Relaxed crystal structures

HfCu2P2 (P-3m1), relaxed in r2SCAN:
{"group": "P-3m1", "cell": {"a": 3.782, "c": 6.135}, "sites": [["Hf", "1a", 0, 0, 0], ["Cu", "2d", "1/3", "2/3", 0.3646], ["P", "2d", "1/3", "2/3", 0.7527]]}

CaCu2P2 (I4/mmm), relaxed in r2SCAN:
{"group": "I4/mmm", "cell": {"a": 3.998, "c": 9.718}, "sites": [["Ca", "2a", 0, 0, 0], ["Cu", "4d", 0, 0.5, 0.25], ["P", "4e", 0, 0, 0.3811]]}

KRh2P2 (I4/mmm), relaxed in r2SCAN:
{"group": "I4/mmm", "cell": {"a": 3.899, "c": 13.165}, "sites": [["K", "2a", 0, 0, 0], ["Rh", "4d", 0, 0.5, 0.25], ["P", "4e", 0, 0, 0.3464]]}

BaRh2P2 (I4/mmm), relaxed in r2SCAN:
{"group": "I4/mmm", "cell": {"a": 3.937, "c": 12.797}, "sites": [["Ba", "2a", 0, 0, 0], ["Rh", "4d", 0, 0.5, 0.25], ["P", "4e", 0, 0, 0.3496]]}

KIr2P2 (I4/mmm), relaxed in PBEsol:
{"group": "I4/mmm", "cell": {"a": 3.917, "c": 12.872}, "sites": [["K", "2a", 0, 0, 0], ["Ir", "4d", 0, 0.5, 0.25], ["P", "4e", 0, 0, 0.3495]]}

YRu2P2 (I4/mmm), relaxed in PBEsol:
{"group": "I4/mmm", "cell": {"a": 4.006, "c": 9.502}, "sites": [["Y", "2a", 0, 0, 0], ["Ru", "4d", 0, 0.5, 0.25], ["P", "4e", 0, 0, 0.3752]]}

CaRh2P2 (I4/mmm), relaxed in r2SCAN:
{"group": "I4/mmm", "cell": {"a": 4.011, "c": 9.671}, "sites": [["Ca", "2a", 0, 0, 0], ["Rh", "4d", 0, 0.5, 0.25], ["P", "4e", 0, 0, 0.3843]]}

BaPd2P2 (P4/mmm), relaxed in PBEsol:
{"group": "P4/mmm", "cell": {"a": 4.223, "c": 5.584}, "sites": [["Ba", "1a", 0, 0, 0], ["Pd", "2e", 0, 0.5, 0.5], ["P", "2h", 0.5, 0.5, 0.2834]]}

CsPd2P2 (I4/mmm), relaxed in PBEsol:
{"group": "I4/mmm", "cell": {"a": 4.159, "c": 13.45}, "sites": [["Cs", "2a", 0, 0, 0], ["Pd", "4d", 0, 0.5, 0.25], ["P", "4e", 0, 0, 0.3339]]}

CsPt2P2 (I4/mmm), relaxed in r2SCAN:
{"group": "I4/mmm", "cell": {"a": 4.247, "c": 13.625}, "sites": [["Cs", "2a", 0, 0, 0], ["Pt", "4d", 0, 0.5, 0.25], ["P", "4e", 0, 0, 0.3301]]}

KPt2P2 (I4/mmm), relaxed in r2SCAN:
{"group": "I4/mmm", "cell": {"a": 4.228, "c": 12.205}, "sites": [["K", "2a", 0, 0, 0], ["Pt", "4d", 0, 0.5, 0.25], ["P", "4e", 0, 0, 0.3413]]}

BaPt2P2 (I4/mmm), relaxed in PBEsol:
{"group": "I4/mmm", "cell": {"a": 4.173, "c": 11.747}, "sites": [["Ba", "2a", 0, 0, 0], ["Pt", "4d", 0, 0.5, 0.25], ["P", "4e", 0, 0, 0.3528]]}
